Relaxed structures: Al0.9375Ga0.0625As0.3125P0.6875/GaAs0.375P0.625 on AlAs0.25P0.75(001)

Each layer is strained to the substrate's lattice, and an alloy is one quasirandom cell.

A superlattice of the two layers (Al23As20Ga25P28), relaxed in r2SCAN:
96
Lattice="7.798 0 0 0 7.798 0 0 0 33.1424" pbc="T T T"
Al 3.951 3.912 0.709
Al 7.748 3.938 0.662
Al 7.783 7.76 0.707
Al 3.913 7.784 0.754
As 1.934 3.915 2.067
P 5.867 3.916 2.079
P 1.933 7.78 2.071
P 5.865 7.781 2.096
Al 1.939 1.908 3.438
Al 5.862 1.958 3.404
Al 5.891 5.841 3.458
Al 1.906 5.888 3.491
As 3.912 1.955 4.849
As 7.787 1.954 4.87
As 3.909 5.843 4.866
P 7.786 5.844 4.874
Al 3.949 0.003 6.28
Al 0 3.937 6.282
Al 3.9 3.896 6.312
Al 7.75 7.76 6.251
P 1.944 3.904 7.649
P 5.856 3.904 7.649
As 1.944 7.787 7.645
P 5.857 7.793 7.653
Al 5.853 1.947 8.993
Ga 1.942 1.986 9.033
Al 1.95 5.805 9.046
Al 5.849 5.851 9.001
P 3.911 1.949 10.364
P 7.784 1.949 10.363
P 3.912 5.848 10.362
P 7.785 5.848 10.364
Al 0.003 0.002 11.712
Al 3.943 3.904 11.7
Al 7.755 3.896 11.694
Al 3.896 7.791 11.718
As 1.946 3.905 13.089
P 5.853 3.905 13.08
P 1.945 7.79 13.078
P 5.853 7.793 13.058
Al 5.843 1.943 14.399
Al 5.891 5.856 14.426
Al 1.957 1.904 14.462
Al 1.902 5.892 14.491
As 3.921 5.858 15.845
As 3.924 1.939 15.878
As 7.775 1.941 15.85
P 7.771 5.86 15.852
Ga 7.753 3.94 17.235
Ga 3.946 3.917 17.29
Ga 3.956 7.779 17.31
Ga 7.743 7.76 17.254
As 1.934 3.918 18.649
P 5.867 3.917 18.652
As 1.934 7.78 18.654
P 5.867 7.781 18.674
Ga 5.864 1.955 19.98
Ga 5.889 5.844 20.033
Ga 1.939 1.951 20.052
Ga 1.904 5.848 20.104
As 3.917 1.952 21.44
P 7.78 5.847 21.449
As 7.783 1.952 21.46
As 3.912 5.847 21.457
Ga 7.789 3.95 22.84
Ga 7.788 7.748 22.838
Ga 3.905 0.002 22.883
Ga 3.905 3.898 22.885
P 1.934 3.913 24.197
P 5.861 3.913 24.199
P 1.934 7.785 24.197
P 5.861 7.785 24.199
Ga 1.898 1.951 25.519
Ga 5.895 1.951 25.504
Ga 5.851 5.849 25.549
Ga 1.947 5.848 25.563
As 3.907 1.952 26.898
P 7.785 1.952 26.895
P 3.911 5.847 26.893
P 7.787 5.847 26.895
Ga 7.76 0 28.227
Ga 7.757 3.901 28.236
Ga 3.944 3.951 28.282
Ga 3.94 7.746 28.273
As 1.937 3.915 29.65
P 5.865 3.914 29.642
As 1.937 7.783 29.644
P 5.865 7.784 29.622
Ga 1.955 1.948 31.049
Ga 5.849 1.939 30.952
Ga 5.902 5.861 30.998
Ga 1.893 5.851 31.098
As 3.931 1.938 32.449
As 7.771 1.938 32.432
As 3.926 5.861 32.428
P 7.767 5.861 32.446
